Al2Te2Se (I41md)

Al2Te2Se was modelled from Al2S2Se (I41md; itself a constructed crystal) by replacing S by Te.

Method
We optimised the atoms and lattice with plane-wave r2SCAN in VASP, keeping the symmetry. We then ran the hybrid HSE06 (VASP) on the result. For comparison we relaxed it with PBEsol (GPAW) and the machine-learned potential PET-MAD-S 1.6.

Computing times, on virtual CPUs of a shared Intel Xeon server
Method | k-points | One run
r2SCAN (VASP) | 5×5×5 | not given
r2SCAN (GPAW) | 5×5×5 | 3.2 min on 4 CPUs
PBEsol (GPAW) | 5×5×5 | 1.8 min on 2 CPUs
mBEEF (VASP) | 5×5×5 | not given
HSE06 (VASP) | 3×3×3 | not given
DD-RSH-CAM (VASP) | 3×3×3 | not given
PET-MAD-S 1.6 | n/a | under 1 s on 1 CPU
One run is the wall time to compute the 10-atom cell from scratch, at fixed geometry with those k-points, plus any analysis of its bands, orbitals and charges, which differs between methods. One run of DD-RSH-CAM (VASP) leaves out the run for its permittivity.

Spin-orbit coupling is left out of the properties listed below, though the crystal holds Te.

Properties
Property | Method and value
Band gap (eV) | r2SCAN gives 2.03, HSE06 gives 2.40, PBEsol gives 1.55
Formation energy (eV/atom) | r2SCAN gives −0.643, PBEsol gives −0.458, PET-MAD-S 1.6 gives −0.656
Volume per atom (Å³) | r2SCAN gives 34.92, PBEsol gives 33.92, PET-MAD-S 1.6 gives 34.88
Harmonic-mean electron mass (m_e) | r2SCAN gives 0.441
Harmonic-mean hole mass (m_e) | r2SCAN gives 0.39, PBEsol gives 0.34

In r2SCAN the gap is indirect; the valence edge is mainly Te p; the conduction edge is mainly Al s and Te p.

Stability
At 0 K, r2SCAN finds almost no stiffness against one strain.

Structure
The crystal is tetragonal (I41md). Its primitive cell in extended XYZ format, in Å:
10
Lattice="-3.7791 3.7791 6.113 3.7791 -3.7791 6.113 3.7791 3.7791 -6.113" pbc="T T T"
Al 3.779 -1.972 6.054
Al -1.807 3.779 2.998
Al 3.779 1.972 6.054
Al 1.807 3.779 2.998
Te 0 1.843 2.58
Te -1.843 3.779 5.636
Te 0 5.715 2.58
Te 1.843 3.779 5.636
Se 0 0 7.822
Se 3.779 0 4.766

Al has 1 Se at 2.36 and 3 Te at 2.64 to 2.68 Å.